Relaxed structures from a DFT study of rutile TiO2 with 1 Si for Ti in 8 formula units; (001) film at 0% biaxial strain

They can include metastable forms, forms that only their symmetry keeps from distorting, and reference structures, such as a clean host or a free molecule. Many lattices were held, and may come from another functional. Learned potentials proposed many of the starting structures, and made any amorphous part.

A crystal, started in the rutile structure (Ti7SiO16), loosely relaxed in PBEsol while clamped as a (001) film:
{"group": "Imm2", "cell": {"a": 6.417, "b": 11.654, "c": 6.454}, "sites": [["O", "4c", 0.1975, 0, 0.9967], ["O", "4c", 0.2054, 0.5, 0.9987], ["O", "4d", 0, 0.1129, 0.3104], ["O", "4d", 0, 0.1136, 0.6833], ["O", "4d", 0, 0.3713, 0.3029], ["O", "4d", 0, 0.3747, 0.6944], ["O", "8e", 0.1953, 0.2491, 0.9978], ["Si", "2a", 0, 0, 0.499], ["Ti", "2b", 0, 0.5, 0.4828], ["Ti", "4d", 0, 0.1237, 0.0157], ["Ti", "4d", 0, 0.2472, 0.519], ["Ti", "4d", 0, 0.3761, 0.0009]]}

A crystal, started in the rutile structure (Ti7SiO16), relaxed in PBEsol while clamped as a (001) film:
{"group": "C2/m", "cell": {"a": 13.307, "b": 6.417, "c": 6.454, "beta": 118.88}, "sites": [["O", "4g", 0, 0.2054, 0], ["O", "4h", 0, 0.3026, 0.5], ["O", "4i", 0.1128, 0.5, 0.2986], ["O", "4i", 0.1135, 0.5, 0.9272], ["O", "4i", 0.1252, 0, 0.4268], ["O", "4i", 0.1282, 0, 0.8207], ["O", "8j", 0.2491, 0.3047, 0.7479], ["Si", "2b", 0, 0.5, 0], ["Ti", "2c", 0, 0, 0.5], ["Ti", "4i", 0.1237, 0.5, 0.645], ["Ti", "4i", 0.1237, 0, 0.1088], ["Ti", "4i", 0.247, 0.5, 0.273]]}

A crystal, started in the rutile structure (Ti7SiO16), relaxed in r2SCAN+rVV10 while clamped as a (001) film:
{"group": "C2/m", "cell": {"a": 13.326, "b": 6.408, "c": 6.431, "beta": 118.74}, "sites": [["O", "4g", 0, 0.2061, 0], ["O", "4h", 0, 0.3023, 0.5], ["O", "4i", 0.1125, 0.5, 0.2987], ["O", "4i", 0.113, 0.5, 0.9268], ["O", "4i", 0.1258, 0, 0.4275], ["O", "4i", 0.128, 0, 0.8213], ["O", "8j", 0.249, 0.3045, 0.7481], ["Si", "2b", 0, 0.5, 0], ["Ti", "2c", 0, 0, 0.5], ["Ti", "4i", 0.1235, 0, 0.1109], ["Ti", "4i", 0.1236, 0.5, 0.6422], ["Ti", "4i", 0.2465, 0.5, 0.2692]]}

A crystal, started in the rutile structure (Ti7SiO16), relaxed in LDA while clamped as a (001) film:
{"group": "C2/m", "cell": {"a": 13.212, "b": 6.367, "c": 6.379, "beta": 118.8}, "sites": [["O", "4g", 0, 0.2061, 0], ["O", "4h", 0, 0.3021, 0.5], ["O", "4i", 0.1128, 0.5, 0.3007], ["O", "4i", 0.1139, 0.5, 0.927], ["O", "4i", 0.1253, 0, 0.4266], ["O", "4i", 0.1286, 0, 0.8216], ["O", "8j", 0.2492, 0.3042, 0.7475], ["Si", "2b", 0, 0.5, 0], ["Ti", "2c", 0, 0, 0.5], ["Ti", "4i", 0.1236, 0, 0.1117], ["Ti", "4i", 0.1239, 0.5, 0.6401], ["Ti", "4i", 0.2469, 0.5, 0.2688]]}
